Relaxed structures from a DFT study of Ru at the Σ11 (332)[1-10] symmetric tilt grain boundary in bcc Mo

They can include metastable forms and reference structures, such as a clean host or a free molecule. Learned potentials proposed many of the starting structures, and made any amorphous part.

A periodic cell (Mo151Ru), relaxed in r2SCAN with the first 24 atoms held:
152
Lattice="8.9117 5.225 0 -8.9117 5.225 0 0 0 25.9668" pbc="T T T"
Mo 0 1.098 0.653
Mo -4.456 6.323 0.653
Mo 0 6.323 0.653
Mo 4.456 6.323 0.653
Mo -6.684 4.911 0.96
Mo -2.228 4.911 0.96
Mo 2.228 4.911 0.96
Mo 6.684 4.911 0.96
Mo -4.456 3.46 1.868
Mo 0 3.46 1.868
Mo 4.456 3.46 1.868
Mo 0 8.685 1.868
Mo 0 0.848 24.099
Mo -4.456 6.073 24.099
Mo 0 6.073 24.099
Mo 4.456 6.073 24.099
Mo -2.228 2.299 25.007
Mo 2.228 2.299 25.007
Mo -2.228 7.524 25.007
Mo 2.228 7.524 25.007
Mo -4.456 3.711 25.314
Mo 0 3.711 25.314
Mo 4.456 3.711 25.314
Mo 0 8.936 25.314
Mo -2.229 2.027 2.455
Mo 2.228 2.027 2.456
Mo -2.228 7.252 2.457
Mo 2.227 7.252 2.455
Mo 0 0.583 3.151
Mo -4.455 5.808 3.151
Mo 0.001 5.808 3.151
Mo 4.457 5.807 3.152
Mo -6.683 4.397 3.788
Mo -2.227 4.398 3.788
Mo 2.228 4.398 3.787
Mo 6.685 4.398 3.787
Mo -4.456 2.965 4.495
Mo 0.001 2.965 4.496
Mo 4.456 2.964 4.497
Mo 0 8.19 4.496
Mo -2.224 1.54 5.146
Mo 2.23 1.54 5.144
Mo -2.224 6.765 5.144
Mo 2.231 6.765 5.146
Mo 0.002 0.109 5.823
Mo -4.454 5.334 5.823
Mo 0.002 5.334 5.823
Mo 4.458 5.335 5.823
Mo -2.225 3.907 6.496
Mo 2.229 3.908 6.498
Mo -2.223 9.133 6.498
Mo 2.23 9.131 6.496
Mo 0.006 2.479 7.168
Mo -4.451 7.708 7.159
Mo 0.005 7.705 7.168
Mo 4.461 7.704 7.165
Mo -6.68 6.273 7.849
Mo -2.225 6.274 7.849
Mo 2.229 6.269 7.849
Mo 6.69 6.269 7.849
Mo 4.461 4.848 8.494
Mo -4.45 4.851 8.493
Mo 0 4.852 8.5
Mo 0.012 10.076 8.5
Mo -2.227 3.416 9.2
Mo 2.235 3.41 9.213
Mo -2.222 8.635 9.211
Mo 2.24 8.64 9.201
Mo 0.009 2.01 9.84
Mo -4.451 7.229 9.822
Mo 0.003 7.235 9.84
Mo 4.462 7.21 9.829
Mo 2.233 5.776 10.541
Mo 6.692 5.776 10.541
Mo -6.649 5.803 10.559
Mo -2.249 5.803 10.558
Mo -4.448 4.335 11.103
Mo 4.464 4.323 11.106
Mo -0.01 4.358 11.105
Mo 0.024 9.582 11.105
Mo -2.238 2.914 12.037
Mo 2.248 8.14 12.039
Mo 2.226 2.873 12.103
Mo -2.214 8.099 12.104
Mo 0.005 1.508 12.328
Ru -4.451 6.68 12.309
Mo 0.004 6.732 12.327
Mo 4.46 6.725 12.327
Mo 0.001 4.145 13.626
Mo 4.454 4.132 13.62
Mo -4.458 4.162 13.618
Mo -0.004 9.371 13.625
Mo -6.669 5.574 13.953
Mo -2.243 5.574 13.953
Mo 2.225 5.563 13.971
Mo 6.686 5.562 13.971
Mo 0.006 1.791 14.839
Mo -4.458 7.012 14.806
Mo -0.01 7.016 14.838
Mo 4.454 7.007 14.837
Mo -2.233 3.222 15.424
Mo 2.235 3.206 15.437
Mo -2.239 8.431 15.437
Mo 2.229 8.446 15.424
Mo -4.457 4.664 16.124
Mo -0.004 4.657 16.128
Mo 4.455 4.652 16.122
Mo 0.002 9.882 16.128
Mo -6.68 6.066 16.762
Mo -2.236 6.066 16.762
Mo 2.224 6.062 16.762
Mo 6.683 6.062 16.763
Mo -0.001 2.269 17.471
Mo -4.456 7.5 17.474
Mo 0 7.495 17.471
Mo 4.456 7.495 17.467
Mo -2.23 3.691 18.12
Mo 2.227 3.694 18.122
Mo -2.23 8.919 18.122
Mo 2.226 8.916 18.119
Mo -4.456 5.119 18.798
Mo -0.001 5.117 18.799
Mo 4.455 5.12 18.8
Mo 0 10.342 18.799
Mo -2.229 1.319 19.47
Mo 2.227 1.317 19.472
Mo -2.229 6.541 19.472
Mo 2.227 6.544 19.47
Mo -4.457 2.743 20.143
Mo -0.002 2.743 20.143
Mo 4.454 2.742 20.14
Mo -0.002 7.968 20.143
Mo -6.684 4.17 20.821
Mo -2.229 4.17 20.821
Mo 2.228 4.169 20.823
Mo 6.684 4.169 20.822
Mo -0.002 0.366 21.471
Mo -4.458 5.59 21.471
Mo -0.002 5.591 21.471
Mo 4.454 5.59 21.469
Mo -2.228 1.796 22.179
Mo 2.228 1.796 22.179
Mo -2.228 7.021 22.179
Mo 2.228 7.021 22.179
Mo -4.457 3.203 22.816
Mo -0.002 3.203 22.816
Mo 4.455 3.202 22.817
Mo -0.001 8.427 22.817
Mo -6.685 4.648 23.512
Mo -2.229 4.648 23.512
Mo 2.227 4.648 23.511
Mo 6.683 4.648 23.511

A periodic cell (Mo151Ru), relaxed in r2SCAN with the first 24 atoms held:
152
Lattice="8.9117 5.225 0 -8.9117 5.225 0 0 0 25.9668" pbc="T T T"
Mo 0 1.098 0.653
Mo -4.456 6.323 0.653
Mo 0 6.323 0.653
Mo 4.456 6.323 0.653
Mo -6.684 4.911 0.96
Mo -2.228 4.911 0.96
Mo 2.228 4.911 0.96
Mo 6.684 4.911 0.96
Mo -4.456 3.46 1.868
Mo 0 3.46 1.868
Mo 4.456 3.46 1.868
Mo 0 8.685 1.868
Mo 0 0.848 24.099
Mo -4.456 6.073 24.099
Mo 0 6.073 24.099
Mo 4.456 6.073 24.099
Mo -2.228 2.299 25.007
Mo 2.228 2.299 25.007
Mo -2.228 7.524 25.007
Mo 2.228 7.524 25.007
Mo -4.456 3.711 25.314
Mo 0 3.711 25.314
Mo 4.456 3.711 25.314
Mo 0 8.936 25.314
Mo -2.229 2.004 2.448
Mo 2.227 2.003 2.45
Mo -2.229 7.229 2.45
Mo 2.227 7.229 2.448
Mo -0.002 0.558 3.156
Mo -4.456 5.783 3.155
Mo 0 5.784 3.156
Mo 4.455 5.784 3.157
Mo -6.684 4.36 3.791
Mo -2.226 4.36 3.791
Mo 2.228 4.361 3.788
Mo 6.685 4.361 3.788
Mo -4.457 2.922 4.492
Mo -0.002 2.922 4.492
Mo 4.454 2.922 4.492
Mo -0.002 8.147 4.493
Mo -2.225 1.488 5.154
Mo 2.228 1.486 5.151
Mo -2.227 6.712 5.151
Mo 2.227 6.712 5.153
Mo -0.001 0.05 5.824
Mo -4.456 5.274 5.821
Mo 0.002 5.274 5.824
Mo 4.456 5.277 5.816
Mo -2.225 3.836 6.499
Mo 2.227 3.839 6.5
Mo -2.229 9.065 6.5
Mo 2.223 9.061 6.499
Mo 0.008 2.405 7.168
Mo -4.454 7.628 7.159
Mo -0.003 7.631 7.167
Mo 4.458 7.628 7.159
Mo -6.683 6.187 7.854
Mo -2.229 6.188 7.852
Mo 2.228 6.183 7.868
Mo 6.682 6.183 7.867
Mo -4.456 4.743 8.483
Mo 0.008 4.77 8.499
Mo 4.456 4.767 8.472
Mo -0.006 9.996 8.499
Mo -2.225 3.312 9.2
Mo 2.257 3.33 9.217
Mo 2.228 8.536 9.2
Mo -2.254 8.555 9.215
Mo 0.012 1.89 9.797
Mo -4.455 7.074 9.779
Mo -0.014 7.116 9.798
Mo 4.456 7.083 9.799
Mo -6.671 5.646 10.631
Mo -2.238 5.646 10.63
Mo 2.239 5.612 10.689
Mo 6.677 5.612 10.69
Ru 4.458 4.135 10.97
Mo -4.455 4.198 11.003
Mo 0.006 4.21 11.005
Mo -0.003 9.435 11.005
Mo 0.003 1.486 12.293
Mo -4.454 6.73 12.276
Mo 0.003 6.71 12.293
Mo 4.459 6.695 12.29
Mo -2.22 2.87 12.574
Mo 2.239 2.886 12.573
Mo -2.227 8.109 12.569
Mo 2.232 8.095 12.573
Mo -4.449 4.297 13.53
Mo 0.012 4.297 13.536
Mo 4.461 4.303 13.475
Mo 0.001 9.522 13.535
Mo -6.675 5.731 14.075
Mo -2.226 5.731 14.075
Mo 2.239 5.72 14.09
Mo 6.684 5.719 14.088
Mo 0.009 1.932 14.793
Mo -4.451 7.168 14.78
Mo 0.001 7.157 14.793
Mo 4.461 7.153 14.782
Mo -2.223 3.327 15.427
Mo 2.241 3.333 15.424
Mo -2.231 8.558 15.424
Mo 2.233 8.553 15.427
Mo -4.451 4.758 16.126
Mo 0.003 4.755 16.132
Mo 4.461 4.763 16.128
Mo 0.006 9.98 16.131
Mo -6.679 6.165 16.773
Mo -2.226 6.165 16.774
Mo 2.232 6.167 16.778
Mo 6.687 6.167 16.777
Mo 0.005 2.361 17.462
Mo -4.452 7.59 17.459
Mo 0.003 7.587 17.462
Mo 4.46 7.59 17.463
Mo -2.225 3.776 18.126
Mo 2.231 3.774 18.127
Mo -2.225 8.999 18.127
Mo 2.232 9.001 18.126
Mo -4.453 5.196 18.801
Mo 0.002 5.194 18.802
Mo 4.458 5.194 18.797
Mo 0.002 10.42 18.802
Mo -2.227 1.387 19.477
Mo 2.23 1.388 19.476
Mo -2.227 6.613 19.476
Mo 2.229 6.613 19.477
Mo -4.455 2.799 20.141
Mo 0.001 2.8 20.143
Mo 4.457 2.801 20.143
Mo 0.001 8.025 20.143
Mo -6.683 4.221 20.824
Mo -2.227 4.221 20.824
Mo 2.229 4.221 20.823
Mo 6.684 4.221 20.823
Mo 0 0.406 21.475
Mo -4.456 5.631 21.474
Mo -0.001 5.631 21.475
Mo 4.455 5.631 21.476
Mo -2.228 1.831 22.179
Mo 2.228 1.831 22.179
Mo -2.227 7.056 22.179
Mo 2.229 7.056 22.179
Mo -4.456 3.227 22.819
Mo 0 3.227 22.817
Mo 4.455 3.227 22.818
Mo -0.001 8.452 22.817
Mo -6.684 4.666 23.512
Mo -2.228 4.667 23.512
Mo 2.227 4.667 23.513
Mo 6.684 4.666 23.513

A periodic cell (Mo151Ru), relaxed in r2SCAN with the first 24 atoms held:
152
Lattice="8.9117 5.225 0 -8.9117 5.225 0 0 0 25.9668" pbc="T T T"
Mo 0 1.098 0.653
Mo -4.456 6.323 0.653
Mo 0 6.323 0.653
Mo 4.456 6.323 0.653
Mo -6.684 4.911 0.96
Mo -2.228 4.911 0.96
Mo 2.228 4.911 0.96
Mo 6.684 4.911 0.96
Mo -4.456 3.46 1.868
Mo 0 3.46 1.868
Mo 4.456 3.46 1.868
Mo 0 8.685 1.868
Mo 0 0.848 24.099
Mo -4.456 6.073 24.099
Mo 0 6.073 24.099
Mo 4.456 6.073 24.099
Mo -2.228 2.299 25.007
Mo 2.228 2.299 25.007
Mo -2.228 7.524 25.007
Mo 2.228 7.524 25.007
Mo -4.456 3.711 25.314
Mo 0 3.711 25.314
Mo 4.456 3.711 25.314
Mo 0 8.936 25.314
Mo -2.229 2.028 2.454
Mo 2.228 2.028 2.456
Mo -2.229 7.251 2.457
Mo 2.226 7.253 2.455
Mo -4.458 5.809 3.15
Mo 0.001 5.808 3.15
Mo -0.001 0.584 3.151
Mo 4.456 5.809 3.151
Mo -6.683 4.399 3.788
Mo -2.228 4.398 3.789
Mo 2.227 4.399 3.789
Mo 6.683 4.4 3.784
Mo -4.458 2.966 4.495
Mo -0.001 2.966 4.495
Mo 4.453 2.967 4.498
Mo 0.001 8.192 4.498
Mo -2.226 1.542 5.146
Mo 2.228 1.542 5.145
Mo -2.226 6.769 5.136
Mo 2.231 6.767 5.146
Mo 0.001 0.11 5.821
Mo -4.452 5.338 5.826
Mo -0.003 5.338 5.827
Mo 4.455 5.335 5.821
Mo -2.228 3.91 6.498
Mo 2.223 3.913 6.501
Mo -2.228 9.132 6.5
Mo 2.235 9.137 6.501
Mo 0 2.484 7.168
Mo -4.453 7.707 7.168
Mo 0.003 7.707 7.168
Mo 4.462 7.709 7.168
Mo -6.682 6.28 7.846
Mo -2.228 6.279 7.848
Mo 2.227 6.279 7.847
Mo 6.686 6.26 7.842
Mo -4.441 4.863 8.501
Mo -0.01 4.863 8.5
Mo 4.457 4.854 8.496
Mo 0.006 10.079 8.495
Mo -2.225 3.404 9.196
Mo 2.219 3.428 9.208
Mo -2.224 8.62 9.212
Mo 2.243 8.653 9.207
Mo 0.005 2.012 9.833
Mo 4.457 7.238 9.832
Mo -4.473 7.252 9.836
Mo 0.023 7.253 9.838
Mo -6.668 5.793 10.55
Ru -2.224 5.834 10.494
Mo 2.218 5.793 10.55
Mo 6.688 5.793 10.526
Mo -4.434 4.355 11.107
Mo -0.017 4.354 11.107
Mo 4.462 4.365 11.109
Mo 0.003 9.59 11.11
Mo 2.248 2.893 12.047
Mo -2.226 2.953 11.98
Mo 2.214 8.118 12.048
Mo -2.226 8.199 12.072
Mo -0.008 1.508 12.329
Mo -4.383 6.717 12.31
Mo -0.069 6.716 12.31
Mo 4.469 6.733 12.328
Mo -4.474 4.123 13.616
Mo 0.021 4.123 13.616
Mo 4.448 4.13 13.625
Mo 0.006 9.355 13.626
Mo -2.226 5.526 13.929
Mo -6.677 5.562 13.945
Mo 2.223 5.562 13.948
Mo 6.685 5.553 13.948
Mo 0.004 1.771 14.85
Mo -4.465 6.998 14.83
Mo 0.01 6.999 14.83
Mo 4.453 6.996 14.849
Mo -2.227 3.203 15.422
Mo 2.229 3.2 15.44
Mo -2.227 8.421 15.425
Mo 2.23 8.425 15.44
Mo -4.453 4.647 16.124
Mo 0 4.646 16.125
Mo 4.458 4.644 16.126
Mo 0.001 9.87 16.126
Mo -6.683 6.053 16.767
Mo -2.228 6.055 16.755
Mo 2.227 6.053 16.766
Mo 6.684 6.053 16.765
Mo 0.001 2.26 17.471
Mo -4.452 7.484 17.47
Mo 0 7.485 17.469
Mo 4.459 7.485 17.472
Mo -2.228 3.683 18.119
Mo 2.229 3.682 18.122
Mo -2.228 8.908 18.119
Mo 2.228 8.908 18.122
Mo -4.454 5.11 18.796
Mo 0 5.11 18.796
Mo 4.457 5.11 18.799
Mo 0.001 10.335 18.799
Mo -2.227 1.312 19.471
Mo 2.229 1.311 19.471
Mo -2.227 6.535 19.471
Mo 2.228 6.536 19.471
Mo -4.456 2.737 20.144
Mo 0 2.737 20.145
Mo 4.456 2.736 20.143
Mo 0 7.961 20.143
Mo -6.682 4.164 20.822
Mo -2.227 4.165 20.822
Mo 2.228 4.165 20.822
Mo 6.685 4.164 20.822
Mo -0.001 0.362 21.471
Mo -4.457 5.587 21.471
Mo -0.001 5.587 21.472
Mo 4.455 5.587 21.471
Mo -2.227 1.792 22.18
Mo 2.229 1.792 22.18
Mo -2.227 7.018 22.179
Mo 2.229 7.017 22.18
Mo -4.456 3.2 22.817
Mo 0 3.2 22.817
Mo 4.455 3.2 22.817
Mo 0 8.425 22.817
Mo -6.684 4.646 23.511
Mo -2.228 4.646 23.512
Mo 2.228 4.646 23.511
Mo 6.683 4.646 23.511

A periodic cell (Mo151Ru), relaxed in r2SCAN with the first 24 atoms held:
152
Lattice="8.9117 5.225 0 -8.9117 5.225 0 0 0 25.9668" pbc="T T T"
Mo 0 1.098 0.653
Mo -4.456 6.323 0.653
Mo 0 6.323 0.653
Mo 4.456 6.323 0.653
Mo -6.684 4.911 0.96
Mo -2.228 4.911 0.96
Mo 2.228 4.911 0.96
Mo 6.684 4.911 0.96
Mo -4.456 3.46 1.868
Mo 0 3.46 1.868
Mo 4.456 3.46 1.868
Mo 0 8.685 1.868
Mo 0 0.848 24.099
Mo -4.456 6.073 24.099
Mo 0 6.073 24.099
Mo 4.456 6.073 24.099
Mo -2.228 2.299 25.007
Mo 2.228 2.299 25.007
Mo -2.228 7.524 25.007
Mo 2.228 7.524 25.007
Mo -4.456 3.711 25.314
Mo 0 3.711 25.314
Mo 4.456 3.711 25.314
Mo 0 8.936 25.314
Mo -2.229 2.023 2.45
Mo 2.229 2.023 2.455
Mo -2.229 7.245 2.457
Mo 2.226 7.248 2.456
Mo 0.002 0.58 3.153
Mo -4.457 5.802 3.15
Mo 0 5.803 3.15
Mo 4.455 5.803 3.153
Mo -6.682 4.39 3.786
Mo -2.227 4.388 3.788
Mo 2.227 4.39 3.786
Mo 6.685 4.392 3.778
Mo -4.456 2.954 4.493
Mo 0 2.954 4.492
Mo 4.462 2.958 4.498
Mo -0.007 8.184 4.498
Mo -2.226 1.524 5.147
Mo -2.226 6.753 5.149
Mo 2.236 1.532 5.15
Mo 2.225 6.758 5.15
Mo 0.001 0.094 5.821
Mo -4.454 5.323 5.819
Mo 0 5.324 5.819
Mo 4.458 5.318 5.821
Mo -2.225 3.879 6.493
Mo 2.231 3.894 6.491
Mo -2.226 9.113 6.505
Mo 2.226 9.119 6.491
Mo 0.003 2.464 7.165
Mo -4.438 7.696 7.174
Mo -0.012 7.695 7.174
Mo 4.46 7.689 7.166
Mo -2.226 6.236 7.838
Mo -6.676 6.261 7.847
Mo 2.224 6.26 7.847
Mo 6.686 6.232 7.855
Mo -4.455 4.834 8.485
Mo 0.007 4.834 8.486
Mo 4.449 4.843 8.487
Mo 0.014 10.069 8.489
Mo -2.223 3.397 9.196
Mo 2.235 3.394 9.2
Ru -2.225 8.609 9.215
Mo 2.228 8.62 9.2
Mo -0.003 1.986 9.83
Mo -4.447 7.209 9.817
Mo -0.004 7.208 9.817
Mo 4.467 7.211 9.828
Mo -6.692 5.762 10.546
Mo -2.224 5.798 10.515
Mo 2.244 5.762 10.546
Mo 6.687 5.775 10.55
Mo 4.493 4.316 11.049
Mo -0.03 9.54 11.048
Mo -4.445 4.319 11.081
Mo -0.001 4.319 11.081
Mo 2.238 2.89 12.048
Mo 2.226 8.113 12.048
Mo -2.222 2.905 12.062
Mo -0.008 1.485 12.328
Mo -4.459 6.7 12.286
Mo 0.006 6.7 12.286
Mo 4.469 6.71 12.327
Mo -2.224 8.053 12.559
Mo -4.463 4.174 13.616
Mo 0.01 4.175 13.616
Mo 4.467 4.178 13.589
Mo -0.006 9.405 13.588
Mo -6.683 5.59 13.993
Mo -2.226 5.597 13.998
Mo 2.233 5.587 13.988
Mo 6.686 5.641 14.013
Mo 0.008 1.825 14.831
Mo 4.45 7.05 14.83
Mo -4.456 7.052 14.809
Mo 0.004 7.052 14.808
Mo -2.227 3.241 15.432
Mo 2.238 3.238 15.429
Mo -2.225 8.457 15.442
Mo 2.221 8.463 15.429
Mo -4.452 4.68 16.127
Mo 0.001 4.68 16.126
Mo 4.459 4.677 16.125
Mo 0.001 9.902 16.125
Mo -6.681 6.086 16.767
Mo -2.227 6.085 16.764
Mo 2.226 6.086 16.766
Mo 6.684 6.087 16.77
Mo 0.005 2.288 17.468
Mo -4.452 7.515 17.466
Mo 0 7.514 17.466
Mo 4.455 7.513 17.468
Mo -2.227 3.708 18.125
Mo 2.231 3.712 18.121
Mo -2.227 8.934 18.125
Mo 2.228 8.937 18.121
Mo -4.453 5.133 18.799
Mo 0 5.133 18.8
Mo 4.457 5.134 18.802
Mo 0.002 10.359 18.801
Mo -2.227 1.335 19.472
Mo 2.229 1.332 19.471
Mo -2.227 6.557 19.473
Mo 2.228 6.557 19.472
Mo -4.457 2.754 20.145
Mo 0.001 2.754 20.144
Mo 4.454 2.753 20.142
Mo 0.002 7.979 20.143
Mo -6.683 4.179 20.822
Mo -2.227 4.181 20.825
Mo 2.229 4.179 20.822
Mo 6.685 4.179 20.822
Mo -0.001 0.374 21.472
Mo -4.457 5.599 21.471
Mo -0.001 5.599 21.471
Mo 4.455 5.599 21.471
Mo -2.227 1.803 22.179
Mo 2.229 1.802 22.179
Mo -2.227 7.029 22.179
Mo 2.228 7.027 22.18
Mo -4.457 3.207 22.817
Mo 0 3.207 22.817
Mo 4.455 3.207 22.817
Mo -0.001 8.431 22.817
Mo -6.685 4.652 23.511
Mo -2.229 4.652 23.511
Mo 2.228 4.651 23.511
Mo 6.683 4.652 23.513

A periodic cell (Mo151Ru), relaxed in r2SCAN with the first 24 atoms held:
152
Lattice="8.9117 5.225 0 -8.9117 5.225 0 0 0 25.9668" pbc="T T T"
Mo 0 1.098 0.653
Mo -4.456 6.323 0.653
Mo 0 6.323 0.653
Mo 4.456 6.323 0.653
Mo -6.684 4.911 0.96
Mo -2.228 4.911 0.96
Mo 2.228 4.911 0.96
Mo 6.684 4.911 0.96
Mo -4.456 3.46 1.868
Mo 0 3.46 1.868
Mo 4.456 3.46 1.868
Mo 0 8.685 1.868
Mo 0 0.848 24.099
Mo -4.456 6.073 24.099
Mo 0 6.073 24.099
Mo 4.456 6.073 24.099
Mo -2.228 2.299 25.007
Mo 2.228 2.299 25.007
Mo -2.228 7.524 25.007
Mo 2.228 7.524 25.007
Mo -4.456 3.711 25.314
Mo 0 3.711 25.314
Mo 4.456 3.711 25.314
Mo 0 8.936 25.314
Mo -2.229 2.035 2.457
Mo 2.228 2.036 2.454
Mo -2.228 7.261 2.455
Mo 2.228 7.26 2.455
Mo 0.001 0.593 3.15
Mo -4.455 5.819 3.15
Mo 0.001 5.819 3.15
Mo 4.455 5.818 3.15
Mo -6.684 4.414 3.787
Mo -2.228 4.413 3.787
Mo 2.228 4.412 3.787
Mo 6.684 4.413 3.789
Mo -4.455 2.983 4.495
Mo 0 2.983 4.495
Mo 4.456 2.982 4.493
Mo 0.002 8.207 4.492
Mo -2.225 1.564 5.141
Mo 2.232 1.563 5.144
Mo -2.225 6.787 5.144
Mo 2.23 6.788 5.144
Mo 0.004 0.137 5.824
Mo -4.455 5.36 5.823
Mo 0.002 5.36 5.823
Mo 4.455 5.362 5.824
Mo -6.678 3.938 6.494
Mo -2.225 3.936 6.496
Mo 2.229 3.938 6.495
Mo 6.688 3.94 6.486
Mo 0.005 2.51 7.164
Mo -4.447 7.742 7.167
Mo 0.002 7.742 7.167
Mo 4.461 7.736 7.164
Mo -6.677 6.313 7.845
Mo -2.224 6.313 7.848
Mo 2.228 6.314 7.845
Mo 6.687 6.308 7.848
Mo -4.444 4.894 8.498
Mo 0 4.895 8.498
Mo 4.459 4.894 8.498
Mo 0.01 10.119 8.498
Mo -2.221 3.445 9.199
Mo 2.228 3.46 9.2
Mo -2.221 8.69 9.205
Mo 2.241 8.685 9.201
Mo 0.004 2.055 9.837
Mo -4.456 7.283 9.834
Mo 0.01 7.284 9.834
Mo 4.462 7.281 9.837
Mo -6.654 5.843 10.546
Mo -2.221 5.848 10.518
Mo 2.213 5.841 10.545
Mo 6.691 5.817 10.546
Mo -4.44 4.423 11.136
Mo 0 4.422 11.135
Mo 4.431 4.434 11.119
Mo 0.04 9.659 11.121
Ru -2.224 8.287 11.922
Mo 2.254 2.949 12.004
Mo -2.224 2.953 12.005
Mo 2.21 8.174 12.005
Mo 0.011 1.531 12.336
Mo -4.386 6.785 12.337
Mo -0.061 6.784 12.335
Mo 4.455 6.756 12.335
Mo -4.47 4.101 13.632
Mo 0.009 4.101 13.632
Mo 4.508 4.082 13.633
Mo -0.06 9.305 13.634
Mo -6.7 5.499 13.898
Mo -2.229 5.483 13.873
Mo 2.242 5.5 13.901
Mo 6.683 5.543 13.95
Mo -0.005 1.724 14.86
Mo -4.484 6.938 14.863
Mo 0.022 6.937 14.863
Mo 4.453 6.949 14.859
Mo -2.23 3.174 15.423
Mo 2.234 3.17 15.421
Mo -2.231 8.373 15.418
Mo 2.217 8.395 15.421
Mo -4.461 4.611 16.13
Mo 0.001 4.61 16.13
Mo 4.457 4.608 16.127
Mo -0.004 9.833 16.126
Mo -6.692 6.022 16.764
Mo -2.231 6.023 16.756
Mo 2.229 6.021 16.765
Mo 6.68 6.018 16.766
Mo -0.002 2.231 17.471
Mo -4.457 7.457 17.473
Mo -0.002 7.456 17.473
Mo 4.455 7.456 17.471
Mo -2.231 3.657 18.12
Mo 2.227 3.656 18.118
Mo -2.23 8.879 18.119
Mo 2.224 8.881 18.118
Mo -4.457 5.086 18.797
Mo -0.001 5.086 18.797
Mo 4.455 5.086 18.8
Mo -0.002 10.311 18.8
Mo -6.686 6.515 19.472
Mo -2.229 6.514 19.472
Mo 2.227 6.514 19.471
Mo 6.682 6.516 19.471
Mo -4.458 2.719 20.145
Mo -0.001 2.719 20.145
Mo 4.454 2.718 20.145
Mo -0.001 7.943 20.145
Mo -6.684 4.149 20.821
Mo -2.229 4.149 20.821
Mo 2.227 4.149 20.821
Mo 6.683 4.148 20.822
Mo -0.002 0.349 21.472
Mo -4.458 5.574 21.472
Mo -0.002 5.574 21.472
Mo 4.454 5.574 21.472
Mo -2.228 1.781 22.179
Mo 2.228 1.781 22.18
Mo -2.228 7.007 22.179
Mo 2.228 7.007 22.18
Mo -4.457 3.193 22.816
Mo -0.001 3.193 22.816
Mo 4.454 3.193 22.816
Mo -0.001 8.418 22.816
Mo -6.685 4.64 23.512
Mo -2.228 4.64 23.512
Mo 2.227 4.64 23.512
Mo 6.683 4.64 23.512
